Relaxed point defects in GeSe (Pmmn)

Each is one defect in a periodic cell, named by the atoms that it adds and removes. Nearby atoms may have rearranged, and its site needn't be the most stable one. Unless it was free, the lattice is the bulk crystal's, which may come from another functional.

One interstitial Se atom (Ge30Se31, charge +2), loosely relaxed in r2SCAN+rVV10:
61
Lattice="0 0 -10.168 0 -10.8056 0 -14.4919 0 0" pbc="T T T"
Se -10.263 -8.079 -9.474
Ge -3.58 -8.111 -9.539
Ge -3.578 -4.504 -9.533
Ge -3.588 -0.916 -9.534
Se -10.826 -4.497 -9.264
Se -10.778 -0.891 -9.244
Se -7.078 -6.299 -8.655
Se -7.098 -9.92 -8.632
Se -7.121 -2.708 -8.608
Se -0.134 -9.918 -8.399
Se -0.08 -6.337 -8.393
Se -0.128 -2.708 -8.42
Ge -5.65 -8.113 -8.102
Ge -5.649 -4.494 -8.091
Ge -5.652 -0.916 -8.096
Ge -1.609 -8.109 -7.98
Ge -1.6 -4.515 -7.973
Ge -1.626 -0.918 -7.978
Se -12.001 -7.998 -7.811
Se -8.951 -8.116 -5.957
Se -8.953 -4.493 -5.946
Se -8.939 -0.924 -5.927
Ge -4.951 -8.11 -5.706
Se -13.078 -4.512 -5.718
Ge -4.93 -4.51 -5.694
Se -13.061 -0.89 -5.713
Ge -4.939 -0.903 -5.698
Ge -2.474 -8.105 -5.64
Ge -2.446 -4.494 -5.635
Ge -2.454 -0.912 -5.635
Se -13.284 -8.111 -5.393
Ge -9.651 -9.912 -4.596
Ge -9.662 -6.302 -4.611
Ge -9.682 -2.71 -4.555
Se -5.836 -6.311 -4.452
Ge -12.179 -2.707 -4.467
Se -5.833 -2.708 -4.461
Ge -12.145 -9.962 -4.403
Se -5.832 -9.908 -4.447
Ge -12.154 -6.249 -4.415
Se -1.682 -9.905 -4.317
Se -1.694 -6.312 -4.304
Se -1.675 -2.702 -4.296
Ge -8.801 -9.932 -2.256
Ge -8.786 -6.248 -2.275
Ge -8.831 -2.698 -2.193
Ge -12.904 -2.685 -2.056
Ge -12.894 -9.91 -2.019
Ge -12.897 -6.27 -2.031
Se -7.302 -4.475 -1.794
Se -7.32 -0.907 -1.785
Se -7.39 -8.094 -1.73
Se -14.332 -8.09 -1.534
Se -14.364 -4.489 -1.529
Se -14.368 -0.887 -1.531
Se -3.585 -9.914 -0.911
Se -3.593 -6.304 -0.911
Se -3.572 -2.71 -0.92
Ge -10.765 -6.181 -0.755
Ge -10.77 -9.999 -0.726
Ge -10.82 -2.682 -0.643

One interstitial Se atom (Ge30Se31, charge -2), loosely relaxed in r2SCAN+rVV10:
61
Lattice="0 0 -10.168 0 -10.8056 0 -14.4919 0 0" pbc="T T T"
Ge -3.617 -8.044 -9.503
Ge -3.621 -4.516 -9.519
Ge -3.618 -0.988 -9.502
Se -10.874 -8.107 -9.317
Se -10.876 -4.505 -9.332
Se -10.876 -0.904 -9.318
Se -7.067 -9.914 -8.492
Se -0.169 -9.906 -8.495
Se -7.211 -6.274 -8.499
Se -0.022 -6.261 -8.497
Se -7.21 -2.749 -8.51
Se -0.04 -2.742 -8.518
Ge -5.629 -8.048 -8.014
Ge -1.604 -8.039 -8.017
Ge -5.694 -4.51 -8.012
Ge -1.55 -4.504 -8.014
Ge -5.629 -0.972 -8.009
Ge -1.61 -0.962 -8.008
Se -3.617 -9.908 -7.366
Se -12.912 -4.5 -5.86
Se -8.822 -4.499 -5.857
Se -12.939 -8.103 -5.833
Se -8.795 -8.099 -5.828
Se -12.941 -0.901 -5.829
Se -8.794 -0.895 -5.829
Ge -2.386 -8.037 -5.654
Ge -4.862 -8.033 -5.649
Ge -4.885 -4.508 -5.606
Ge -2.36 -4.503 -5.607
Ge -4.854 -0.968 -5.645
Ge -2.381 -0.971 -5.644
Ge -12.115 -9.903 -4.527
Ge -9.625 -9.899 -4.527
Ge -12.116 -6.295 -4.53
Ge -9.624 -6.292 -4.528
Ge -12.112 -2.705 -4.53
Ge -9.62 -2.7 -4.53
Se -5.677 -9.904 -4.393
Se -1.564 -9.902 -4.392
Se -5.744 -6.262 -4.274
Se -1.501 -6.26 -4.278
Se -5.733 -2.747 -4.274
Se -1.509 -2.747 -4.268
Ge -12.914 -9.903 -2.164
Ge -8.829 -9.902 -2.166
Ge -12.914 -6.305 -2.165
Ge -8.831 -6.301 -2.163
Ge -12.91 -2.702 -2.166
Ge -8.829 -2.699 -2.166
Se -7.369 -0.894 -1.655
Se -14.372 -8.105 -1.64
Se -7.371 -8.102 -1.648
Se -14.331 -4.502 -1.576
Se -7.404 -4.5 -1.59
Se -14.367 -0.9 -1.642
Se -3.625 -6.252 -0.966
Se -3.619 -2.769 -0.96
Se -3.619 -9.916 -0.841
Ge -10.872 -9.905 -0.705
Ge -10.874 -6.309 -0.712
Ge -10.871 -2.697 -0.713

One interstitial Se atom (Ge30Se31, charge -4), relaxed in r2SCAN+rVV10:
61
Lattice="0 0 -10.168 0 -10.8056 0 -14.4919 0 0" pbc="T T T"
Ge -3.634 -4.403 -9.699
Ge -3.581 -0.642 -9.446
Ge -3.677 -7.631 -9.286
Se -10.847 -8.359 -9.205
Se -10.881 -4.687 -9.159
Se -10.664 -1.126 -9.036
Ge -1.003 -8.047 -8.925
Se -7.385 -10.057 -8.455
Se -7.501 -6.079 -8.452
Se -0.192 -2.697 -8.526
Se -14.177 -10.081 -8.389
Se -14.166 -6.091 -8.417
Se -7.03 -2.664 -8.434
Ge -6.096 -8.007 -8.346
Ge -5.651 -4.569 -8.098
Ge -1.56 -4.611 -8.143
Ge -5.602 -0.783 -7.962
Ge -1.516 -0.779 -8.004
Se -3.529 -9.2 -7.01
Ge -1.233 -8.203 -6.07
Ge -5.566 -8.265 -5.912
Se -12.838 -1.056 -5.876
Ge -2.313 -4.588 -5.753
Se -12.83 -8.221 -5.746
Se -8.842 -8.131 -5.667
Ge -4.804 -4.583 -5.744
Se -8.823 -0.976 -5.672
Se -12.946 -4.619 -5.628
Se -8.856 -4.565 -5.633
Ge -4.787 -0.922 -5.614
Ge -2.294 -0.873 -5.631
Ge -12.167 -10.117 -4.371
Ge -9.689 -9.971 -4.382
Se -5.48 -6.418 -4.403
Se -1.699 -6.429 -4.426
Se -5.643 -2.816 -4.393
Se -1.54 -2.787 -4.405
Ge -12.16 -2.75 -4.376
Ge -9.697 -2.74 -4.36
Se -5.758 -10.011 -4.277
Se -1.387 -9.938 -4.314
Ge -12.211 -6.436 -4.281
Ge -9.719 -6.359 -4.341
Ge -8.883 -9.939 -2.036
Ge -12.946 -9.721 -2.015
Ge -8.904 -6.365 -2.001
Ge -8.903 -2.732 -2.027
Ge -12.906 -2.519 -2.009
Ge -13.101 -6.318 -1.918
Se -7.406 -4.544 -1.661
Se -7.355 -8.12 -1.628
Se -14.41 -4.356 -1.624
Se -7.386 -0.95 -1.628
Se -14.445 -0.775 -1.595
Se -0.301 -7.954 -1.474
Se -3.799 -5.998 -1.212
Se -3.625 -2.407 -0.898
Se -3.689 -9.545 -0.697
Ge -10.909 -10.231 -0.606
Ge -10.969 -6.511 -0.54
Ge -10.895 -2.815 -0.498

Ge in place of one Se atom (Ge31Se29, charge -2), loosely relaxed in r2SCAN+rVV10:
60
Lattice="0 0 -10.168 0 -10.8056 0 -14.4919 0 0" pbc="T T T"
Ge -3.643 -4.497 -9.485
Se -10.914 -8.099 -9.357
Ge -3.671 -8.079 -9.403
Ge -3.66 -0.915 -9.428
Se -10.795 -0.83 -9.416
Se -10.859 -4.458 -9.331
Se -7.195 -2.644 -8.705
Se -7.113 -9.835 -8.584
Se -7.115 -6.229 -8.592
Se -0.193 -9.887 -8.461
Se -0.184 -6.319 -8.526
Se -0.167 -2.695 -8.472
Ge -1.645 -4.507 -7.982
Ge -5.675 -4.362 -8.025
Ge -5.732 -0.912 -8.009
Ge -1.642 -0.902 -7.954
Ge -1.66 -8.086 -7.938
Ge -5.709 -8.018 -7.907
Se -8.872 -8.088 -5.917
Se -8.836 -0.923 -5.933
Se -12.94 -8.081 -5.806
Se -12.915 -4.519 -5.821
Se -8.813 -4.538 -5.843
Se -12.953 -0.9 -5.846
Ge -2.528 -4.428 -5.663
Ge -2.521 -8.066 -5.579
Ge -4.996 -4.749 -5.649
Ge -4.923 -1.145 -5.648
Ge -2.446 -0.91 -5.598
Ge -5.021 -8.188 -5.487
Ge -12.073 -9.907 -4.562
Ge -9.581 -9.917 -4.568
Ge -12.093 -2.694 -4.55
Ge -9.604 -2.702 -4.571
Ge -12.046 -6.3 -4.51
Ge -9.553 -6.325 -4.452
Se -1.641 -6.24 -4.354
Se -1.517 -2.694 -4.359
Se -5.744 -10.123 -4.33
Se -1.64 -9.876 -4.308
Se -5.726 -2.891 -4.291
Se -5.861 -6.623 -3.927
Ge -8.612 -9.736 -2.278
Ge -12.809 -9.879 -2.191
Ge -12.85 -6.275 -2.157
Ge -12.889 -2.681 -2.177
Ge -8.839 -2.673 -2.212
Ge -8.684 -6.398 -2.097
Se -14.297 -8.096 -1.661
Ge -6.813 -8.026 -1.74
Se -14.346 -4.487 -1.656
Se -7.395 -0.903 -1.684
Se -7.408 -4.431 -1.608
Se -14.298 -0.849 -1.629
Se -3.574 -2.672 -0.86
Se -3.656 -9.892 -0.787
Ge -10.7 -9.83 -0.825
Se -3.545 -6.332 -0.848
Ge -10.79 -6.269 -0.722
Ge -10.851 -2.674 -0.742

Ge in place of one Se atom (Ge31Se29, charge -4), loosely relaxed in r2SCAN+rVV10:
60
Lattice="0 0 -10.168 0 -10.8056 0 -14.4919 0 0" pbc="T T T"
Ge -3.538 -0.996 -9.647
Ge -3.412 -8.321 -9.525
Ge -3.6 -4.597 -9.499
Se -10.935 -4.349 -9.309
Se -11.021 -0.862 -9.25
Ge -11.339 -7.926 -8.685
Se -13.55 -6.67 -8.604
Se -14.449 -10.048 -8.525
Se -7.085 -9.817 -8.457
Se -0.072 -2.835 -8.501
Se -7.077 -2.578 -8.455
Ge -1.171 -7.924 -8.29
Se -7.318 -6.215 -8.317
Ge -5.599 -7.954 -8.153
Ge -1.453 -4.851 -8.181
Ge -5.691 -4.49 -8.062
Ge -1.51 -0.987 -8.14
Ge -5.537 -0.784 -8.087
Ge -2.195 -8.051 -5.938
Se -12.882 -4.558 -5.87
Ge -2.345 -4.49 -5.864
Ge -4.717 -8.076 -5.829
Se -12.928 -0.947 -5.84
Ge -2.285 -0.91 -5.781
Se -12.932 -8.165 -5.737
Se -8.794 -4.464 -5.724
Ge -4.823 -4.483 -5.72
Ge -4.756 -0.867 -5.724
Se -8.791 -8.109 -5.626
Se -8.782 -0.823 -5.645
Se -1.499 -9.867 -4.523
Se -1.573 -6.277 -4.462
Ge -12.171 -2.747 -4.494
Ge -12.197 -9.993 -4.404
Se -5.503 -9.843 -4.419
Ge -12.144 -6.317 -4.441
Ge -9.668 -6.255 -4.414
Se -5.604 -6.328 -4.445
Ge -9.688 -2.664 -4.443
Se -5.643 -2.651 -4.417
Se -1.547 -2.728 -4.447
Ge -9.74 -9.878 -4.338
Ge -13.036 -2.692 -2.155
Ge -13.049 -9.96 -2.072
Ge -12.922 -6.311 -2.061
Ge -8.952 -2.642 -2.088
Ge -8.977 -6.247 -2.023
Ge -9.122 -9.822 -1.924
Se -0.033 -8.088 -1.841
Se -0.115 -0.944 -1.789
Se -14.47 -4.53 -1.697
Se -7.504 -8.077 -1.621
Se -7.478 -4.439 -1.572
Se -7.559 -0.801 -1.547
Se -3.464 -10.053 -1.093
Se -3.742 -2.846 -0.982
Se -3.675 -6.439 -0.886
Ge -11.015 -2.583 -0.69
Ge -10.957 -6.356 -0.469
Ge -11.192 -9.673 -0.417

Se in place of one Ge atom (Ge29Se31, charge +2), loosely relaxed in r2SCAN+rVV10:
60
Lattice="0 0 -10.168 0 -10.8056 0 -14.4919 0 0" pbc="T T T"
Se -10.917 -8.161 -9.415
Ge -3.696 -8.115 -9.435
Ge -3.785 -4.524 -9.413
Se -10.916 -0.886 -9.4
Ge -3.698 -0.932 -9.436
Se -10.922 -4.513 -9.321
Se -0.15 -9.928 -8.557
Se -0.192 -6.28 -8.639
Se -0.198 -2.765 -8.636
Se -7.111 -9.93 -8.377
Se -7.234 -6.394 -8.216
Se -7.235 -2.665 -8.227
Ge -1.592 -8.103 -8.077
Ge -1.597 -0.94 -8.076
Ge -1.672 -4.525 -8.037
Ge -5.642 -8.139 -7.866
Ge -5.645 -0.918 -7.872
Ge -5.764 -4.526 -7.839
Se -12.751 -0.94 -6.06
Se -12.758 -8.112 -6.047
Se -12.868 -4.528 -5.876
Se -8.635 -8.117 -5.776
Se -8.724 -4.51 -5.792
Se -8.648 -0.907 -5.783
Ge -2.281 -8.073 -5.687
Ge -2.286 -0.991 -5.686
Ge -2.326 -4.531 -5.639
Ge -4.775 -8.152 -5.517
Ge -4.812 -4.535 -5.531
Ge -4.781 -0.92 -5.522
Ge -13.305 -9.935 -4.672
Ge -12.091 -6.351 -4.566
Ge -12.095 -2.695 -4.57
Se -9.673 -9.91 -4.505
Ge -9.59 -6.302 -4.502
Ge -9.595 -2.714 -4.504
Se -1.389 -9.934 -4.376
Se -1.463 -6.32 -4.338
Se -1.456 -2.74 -4.343
Se -5.571 -9.938 -4.189
Se -5.583 -6.344 -4.214
Se -5.591 -2.723 -4.219
Ge -13.003 -9.925 -2.197
Ge -12.904 -6.339 -2.206
Ge -12.906 -2.708 -2.207
Ge -8.744 -9.911 -2.105
Ge -8.818 -6.296 -2.129
Ge -8.817 -2.733 -2.133
Se -14.364 -4.523 -1.762
Se -14.394 -8.101 -1.603
Se -7.337 -8.098 -1.627
Se -7.353 -4.514 -1.56
Se -14.391 -0.944 -1.599
Se -7.341 -0.921 -1.639
Ge -10.892 -9.929 -0.813
Se -3.735 -9.923 -0.807
Se -3.783 -6.313 -0.809
Se -3.772 -2.729 -0.808
Ge -10.884 -6.293 -0.726
Ge -10.882 -2.733 -0.73

Se in place of one Ge atom (Ge29Se31, charge -2), loosely relaxed in r2SCAN+rVV10:
60
Lattice="0 0 -10.168 0 -10.8056 0 -14.4919 0 0" pbc="T T T"
Ge -3.661 -8.109 -9.46
Ge -3.641 -4.533 -9.482
Se -10.768 -4.505 -9.398
Ge -3.658 -0.938 -9.443
Se -10.982 -8.124 -9.329
Se -11.04 -0.88 -9.315
Se -7.12 -9.931 -8.619
Se -0.168 -9.924 -8.482
Se -7.18 -6.346 -8.516
Se -0.161 -6.328 -8.526
Se -7.165 -2.713 -8.502
Se -0.168 -2.715 -8.525
Ge -5.703 -4.535 -8.054
Ge -5.705 -8.127 -7.984
Ge -1.641 -8.115 -7.989
Ge -1.621 -4.525 -8.002
Ge -5.699 -0.918 -7.969
Ge -1.636 -0.925 -7.978
Se -12.983 -8.061 -5.846
Se -12.906 -4.504 -5.799
Se -8.827 -4.507 -5.82
Se -12.993 -0.952 -5.83
Se -8.901 -0.85 -5.818
Se -8.858 -8.155 -5.748
Ge -4.902 -4.561 -5.723
Ge -2.441 -4.519 -5.672
Ge -4.973 -8.167 -5.587
Ge -2.479 -8.112 -5.63
Ge -4.953 -0.921 -5.583
Ge -2.465 -0.926 -5.618
Ge -12.3 -9.905 -4.543
Ge -9.863 -9.916 -4.509
Ge -12.061 -6.313 -4.51
Ge -12.047 -2.701 -4.51
Ge -9.546 -2.682 -4.45
Ge -9.563 -6.303 -4.437
Se -1.583 -6.308 -4.37
Se -1.586 -2.732 -4.355
Se -1.597 -9.914 -4.346
Se -5.709 -6.313 -4.299
Se -5.697 -2.785 -4.326
Se -5.793 -9.949 -4.207
Se -9.288 -10.189 -2.175
Ge -13.148 -9.905 -2.21
Ge -12.815 -2.676 -2.154
Ge -8.583 -6.459 -2.139
Ge -12.833 -6.333 -2.147
Ge -8.563 -2.55 -2.141
Se -6.906 -7.995 -1.872
Se -6.775 -1.113 -1.858
Se -14.477 -8.022 -1.684
Se -14.474 -0.988 -1.724
Se -14.259 -4.497 -1.627
Se -7.328 -4.52 -1.647
Se -3.565 -6.329 -0.864
Se -3.644 -9.934 -0.823
Ge -10.718 -6.361 -0.75
Se -3.564 -2.723 -0.846
Ge -11.195 -9.907 -0.731
Ge -10.704 -2.625 -0.743

Se in place of one Ge atom (Ge29Se31, charge -4), loosely relaxed in r2SCAN+rVV10:
60
Lattice="0 0 -10.168 0 -10.8056 0 -14.4919 0 0" pbc="T T T"
Ge -3.611 -8.309 -9.666
Ge -3.631 -4.936 -9.558
Ge -3.685 -1.225 -9.547
Se -10.977 -8.112 -9.258
Se -10.792 -4.484 -9.324
Se -11.022 -0.865 -9.251
Se -7.136 -9.783 -8.615
Se -0.158 -9.925 -8.438
Se -0.07 -6.322 -8.398
Se -7.319 -6.225 -8.389
Se -0.034 -2.683 -8.36
Se -7.443 -2.557 -8.349
Ge -5.789 -4.369 -8.221
Ge -1.655 -8.085 -8.064
Ge -5.662 -7.935 -8.146
Ge -1.599 -4.503 -8.099
Ge -5.788 -0.874 -8.104
Ge -1.646 -0.959 -8.048
Ge -4.947 -4.525 -5.867
Se -13.003 -8.058 -5.764
Ge -2.479 -4.508 -5.784
Se -12.996 -0.944 -5.767
Se -8.857 -8.118 -5.669
Ge -4.97 -8.116 -5.73
Ge -2.486 -8.101 -5.71
Se -12.91 -4.496 -5.708
Se -8.835 -4.481 -5.741
Ge -4.975 -0.891 -5.719
Ge -2.489 -0.913 -5.697
Se -8.91 -0.805 -5.741
Ge -12.299 -9.903 -4.458
Ge -9.864 -9.875 -4.417
Se -1.645 -9.907 -4.392
Ge -12.067 -6.314 -4.424
Se -5.68 -6.28 -4.409
Se -1.638 -6.286 -4.435
Ge -12.037 -2.68 -4.434
Se -5.698 -2.748 -4.439
Se -1.647 -2.728 -4.422
Ge -9.533 -2.645 -4.366
Se -5.754 -9.904 -4.339
Ge -9.568 -6.274 -4.347
Se -9.271 -10.206 -2.084
Ge -13.165 -9.872 -2.137
Ge -8.562 -6.44 -2.055
Ge -12.856 -6.307 -2.068
Ge -12.816 -2.645 -2.084
Ge -8.511 -2.527 -2.062
Se -6.911 -7.97 -1.785
Se -6.747 -1.087 -1.755
Se -0.032 -7.994 -1.66
Se 0 -0.969 -1.673
Se -14.284 -4.46 -1.588
Se -7.282 -4.505 -1.624
Se -3.259 -6.618 -1.135
Se -3.521 -10.237 -0.971
Se -3.475 -3.044 -0.916
Ge -11.198 -9.894 -0.668
Ge -10.724 -6.342 -0.678
Ge -10.683 -2.611 -0.684

Se in place of one Ge atom (Ge29Se31, charge -6), relaxed in r2SCAN+rVV10:
60
Lattice="0 0 -10.168 0 -10.8056 0 -14.4919 0 0" pbc="T T T"
Se -10.235 -8.702 -10.024
Ge -3.692 -7.931 -9.627
Ge -3.638 -4.258 -9.516
Ge -3.588 -0.518 -9.477
Se -10.81 -5.076 -9.188
Se -0.318 -6.518 -8.677
Se -10.925 -1.495 -8.667
Se -0.04 -10.117 -8.486
Se -7.129 -6.179 -8.496
Se -14.397 -2.946 -8.506
Se -7.133 -9.82 -8.391
Se -7.229 -2.578 -8.384
Ge -1.73 -8.419 -8.099
Ge -1.582 -4.576 -8.109
Ge -1.539 -1.158 -8.077
Ge -5.646 -7.995 -8.036
Ge -5.676 -4.345 -8.044
Ge -5.615 -0.827 -8.049
Se -12.981 -8.037 -6.118
Se -8.812 -7.944 -5.941
Se -8.831 -4.209 -5.791
Se -13.102 -1.115 -5.82
Ge -2.387 -8.057 -5.717
Ge -4.861 -8.037 -5.675
Se -12.889 -4.574 -5.691
Ge -4.842 -4.46 -5.712
Ge -2.371 -4.452 -5.742
Ge -4.782 -0.841 -5.718
Ge -2.302 -0.834 -5.702
Se -8.883 -0.557 -5.353
Ge -12.273 -9.913 -4.811
Ge -12.013 -6.476 -4.552
Ge -9.533 -6.141 -4.604
Se -5.664 -9.866 -4.389
Se -1.549 -6.25 -4.398
Se -5.666 -2.629 -4.416
Se -1.644 -9.803 -4.278
Se -5.638 -6.227 -4.322
Ge -12.15 -2.737 -4.339
Se -1.602 -2.691 -4.343
Ge -9.703 -2.511 -4.291
Ge -9.876 -9.407 -4.223
Ge -13.192 -10.168 -2.528
Ge -8.605 -6.23 -2.286
Ge -12.705 -6.488 -2.159
Se -11.125 -0.512 -2.111
Ge -12.846 -2.825 -1.931
Ge -9.01 -2.598 -1.884
Ge -8.915 -9.629 -1.814
Se -7.045 -7.947 -1.834
Se -14.307 -4.771 -1.667
Se -7.316 -4.316 -1.709
Se -0.096 -1.13 -1.713
Se -7.509 -0.803 -1.385
Se -13.998 -8.296 -1.249
Se -3.889 -9.631 -1.098
Se -3.72 -6.024 -0.959
Se -3.692 -2.41 -0.857
Ge -10.574 -6.58 -0.826
Ge -10.93 -2.956 -0.219

Se in place of one Ge atom (Ge29Se31, charge +1, atomic moments summing to 0.6 μB), loosely relaxed in r2SCAN+rVV10:
60
Lattice="0 0 -10.168 0 -10.8056 0 -14.4919 0 0" pbc="T T T"
Ge -3.61 -8.136 -9.466
Ge -3.627 -0.931 -9.456
Ge -3.653 -4.541 -9.448
Se -10.987 -8.123 -9.329
Se -10.921 -4.495 -9.318
Se -10.958 -0.919 -9.315
Se -0.119 -6.296 -8.619
Se -0.12 -2.759 -8.612
Se -0.093 -9.937 -8.498
Se -7.108 -2.722 -8.468
Se -7.074 -9.941 -8.436
Se -7.131 -6.384 -8.36
Ge -1.539 -8.103 -8.057
Ge -1.551 -0.956 -8.057
Ge -1.583 -4.528 -8.034
Ge -5.597 -8.152 -7.948
Ge -5.662 -4.544 -7.939
Ge -5.624 -0.944 -7.945
Se -12.874 -8.101 -5.993
Se -12.865 -0.959 -5.98
Se -8.763 -0.948 -5.916
Se -8.768 -4.554 -5.81
Se -12.905 -4.54 -5.826
Ge -2.283 -8.087 -5.678
Ge -2.309 -0.988 -5.683
Se -8.718 -8.218 -5.585
Ge -4.78 -8.166 -5.583
Ge -4.812 -4.532 -5.599
Ge -2.328 -4.535 -5.648
Ge -4.816 -0.941 -5.578
Ge -13.314 -9.93 -4.572
Ge -9.58 -2.676 -4.603
Ge -12.117 -6.364 -4.528
Ge -9.623 -6.31 -4.486
Ge -12.084 -2.713 -4.54
Se -5.622 -9.947 -4.272
Se -1.45 -9.942 -4.337
Se -5.616 -6.35 -4.304
Se -1.491 -6.323 -4.323
Se -5.625 -2.74 -4.273
Se -1.503 -2.741 -4.323
Se -9.918 -9.682 -4.194
Ge -12.917 -6.329 -2.172
Ge -12.921 -2.703 -2.185
Ge -8.846 -2.692 -2.207
Ge -12.976 -9.932 -2.108
Ge -8.843 -6.271 -2.128
Ge -8.799 -9.853 -2.045
Se -14.385 -4.516 -1.707
Se -7.368 -0.89 -1.675
Se -14.399 -8.105 -1.585
Se -7.34 -8.059 -1.623
Se -7.375 -4.475 -1.618
Se -14.417 -0.941 -1.584
Se -3.645 -9.938 -0.846
Se -3.661 -6.335 -0.843
Se -3.663 -2.733 -0.832
Ge -10.877 -9.929 -0.69
Ge -10.893 -6.298 -0.698
Ge -10.886 -2.705 -0.726

Se in place of one Ge atom (Ge29Se31, charge -5, atomic moments summing to 0.6 μB), loosely relaxed in r2SCAN+rVV10:
60
Lattice="0 0 -10.168 0 -10.8056 0 -14.4919 0 0" pbc="T T T"
Se -10.287 -8.707 -10.122
Ge -3.668 -7.911 -9.629
Ge -3.641 -4.239 -9.528
Ge -3.592 -0.506 -9.489
Se -10.837 -5.09 -9.151
Se -10.94 -1.514 -8.653
Se -0.266 -6.5 -8.602
Se -0.031 -10.095 -8.469
Se -7.126 -6.222 -8.492
Se -14.399 -2.928 -8.453
Se -7.143 -9.841 -8.386
Se -7.226 -2.613 -8.375
Ge -1.716 -8.392 -8.092
Ge -5.626 -8.031 -8.053
Ge -1.585 -4.573 -8.106
Ge -5.671 -4.381 -8.051
Ge -1.539 -1.13 -8.08
Ge -5.619 -0.846 -8.059
Se -12.911 -8.02 -6.088
Se -8.838 -7.996 -5.887
Se -8.839 -4.265 -5.784
Se -12.999 -1.011 -5.786
Ge -2.384 -8.07 -5.718
Ge -4.852 -8.038 -5.696
Se -12.915 -4.508 -5.726
Ge -2.366 -4.48 -5.737
Ge -4.838 -4.441 -5.718
Ge -4.797 -0.835 -5.724
Ge -2.316 -0.841 -5.712
Se -8.841 -0.669 -5.418
Ge -12.266 -9.837 -4.699
Ge -12.055 -6.376 -4.563
Ge -9.558 -6.17 -4.579
Se -5.685 -9.856 -4.413
Se -1.542 -6.271 -4.392
Se -5.666 -6.221 -4.378
Se -1.588 -2.696 -4.376
Se -5.67 -2.623 -4.417
Se -1.615 -9.82 -4.303
Ge -9.801 -9.579 -4.28
Ge -12.141 -2.708 -4.326
Ge -9.69 -2.575 -4.284
Ge -13.172 -10.178 -2.445
Ge -8.619 -6.194 -2.265
Ge -12.74 -6.471 -2.164
Se -11.12 -0.534 -2.075
Ge -8.931 -9.6 -1.863
Ge -12.853 -2.832 -1.927
Ge -9.007 -2.604 -1.875
Se -7.096 -7.948 -1.838
Se -14.331 -4.757 -1.703
Se -7.302 -4.309 -1.685
Se -0.104 -1.133 -1.719
Se -7.537 -0.747 -1.442
Se -14.032 -8.288 -1.264
Se -3.842 -9.607 -1.109
Se -3.721 -6.007 -0.967
Se -3.718 -2.394 -0.876
Ge -10.604 -6.537 -0.822
Ge -10.939 -2.974 -0.197
